Relaxed structures from a DFT study of gaseous SnMe(NH2)3; name: triamido(methyl)tin

They can include metastable forms and fragments. An ion may have rearranged or come apart. Learned potentials proposed many of the starting structures.

The neutral form of SnMe(NH2)3 (1 C, 9 H, 3 N and 1 Sn atoms, singlet), relaxed in ωB97X-D3(BJ):
14
pbc="F F F"
Sn -0.105 -0.05 0.088
C 1.014 0.781 -1.51
H 0.848 0.201 -2.429
H 2.088 0.766 -1.274
H 0.708 1.823 -1.683
N -2.111 -0.166 -0.034
H -2.594 0.721 -0.081
H -2.466 -0.771 -0.763
N 0.129 1.155 1.695
H 1.081 1.405 1.93
H -0.335 0.837 2.537
N 0.401 -2.002 0.245
H -0.049 -2.498 1.003
H 1.392 -2.203 0.276

The cation of SnMe(NH2)3 (1 C, 9 H, 3 N and 1 Sn atoms, charge +1, doublet), relaxed in ωB97X-D3(BJ):
14
pbc="F F F"
Sn -0.207 0.067 -0.217
C 1.005 0.95 -1.667
H 0.899 0.405 -2.615
H 2.052 0.919 -1.338
H 0.695 1.995 -1.808
N -2.163 0.091 -0.245
H -2.643 0.401 -1.078
H -2.691 -0.625 0.232
N 0.319 0.608 1.724
H 1.283 0.65 2.042
H -0.307 0.414 2.501
N 0.451 -1.701 0.574
H -0.128 -2.264 1.189
H 1.434 -1.91 0.707

The anion of SnMe(NH2)3 (1 C, 9 H, 3 N and 1 Sn atoms, charge -1, doublet), relaxed in ωB97X-D3(BJ):
14
pbc="F F F"
Sn 0.247 -0.183 0.442
C 1.056 0.717 -1.371
H 0.793 0.079 -2.231
H 2.153 0.824 -1.332
H 0.609 1.717 -1.499
N -1.823 -0.233 0.185
H -2.192 0.703 0.048
H -2.072 -0.784 -0.631
N -0.03 1.636 1.617
H 0.836 1.826 2.118
H -0.701 1.4 2.349
N 0.285 -2.276 -0.182
H -0.361 -2.767 0.437
H 1.2 -2.659 0.049
